Crystal record: K2CdGeSe3S (P2)

This crystal was modelled from K2CdGeSe4 (I-42m; itself a constructed crystal) by replacing 25% of the Se by S in an ordered pattern, then rearranging the S and Se atoms into a pattern of space group P2.

We optimised the atoms and lattice with plane-wave HSE06 in VASP, keeping the symmetry. For comparison we relaxed it with r2SCAN (VASP) and the machine-learned potential PET-OMat-S.

Computing times, on virtual CPUs of a shared Intel Xeon server
Method | k-points | One run
HSE06 (VASP) | 3×2×2 | not given
r2SCAN (VASP) | 4×3×3 | not given
TASK (GPAW) | 4×3×3 | 4.9 min on 4 CPUs
Hartree-Fock (VASP) | 2×2×2 | not given
PET-OMat-S | n/a | under 1 s on 1 CPU
One run is the wall time to compute the 16-atom cell from scratch, at fixed geometry with those k-points, plus any analysis of its bands, orbitals and charges, which differs between methods. Semilocal runs correct the energies, forces and stresses of HSE06 (VASP) for a coarse k-mesh, and a single run's time leaves them out.

The formation energy's elemental references include the S8 molecule. The HSE06 k-mesh is coarse, which can put its gap about 0.05 eV off.

The crystal is monoclinic, P2 (No. 3), with a = 6.808 Å, b = 8.060 Å, c = 8.055 Å, β = 90.1°. Its sites are K 1b (0, 0.004, 1/2), 1c (1/2, 0.515, 0), 1a (0, 0.508, 0), 1d (1/2, 0.990, 1/2); Ge 1c (1/2, 0.002, 0), 1b (0, 0.504, 1/2); S 2e (0.711, 0.850, 0.150); Se 2e (0.215, 0.340, 0.665), 2e (0.286, 0.166, 0.165), 2e (0.216, 0.668, 0.338); Cd 1a (0, 0.002, 0), 1d (1/2, 0.498, 1/2).

At 0 K, PET-OMat-S finds no imaginary vibration in a supercell of 32 atoms.

Property | HSE06 | r2SCAN | PET-OMat-S
Band gap (eV) | 3.03 | 2.32 | n/a
Formation energy (eV/atom) | −0.912 | −0.973 | −0.814
Volume per atom (Å³) | 27.62 | 27.07 | 28.33
Bulk modulus (GPa) | n/a | n/a | 20
Harmonic-mean electron mass (m_e) | n/a | 0.498 | n/a

In HSE06 the gap is direct in this ordered cell; the valence edge is mainly Se p; the conduction edge is mainly Se p and Ge s. Hartree-Fock typically makes a semiconductor's gap 5.9 eV too wide. Hartree-Fock in the program VASP disagrees on the band gap, giving 9.18 eV.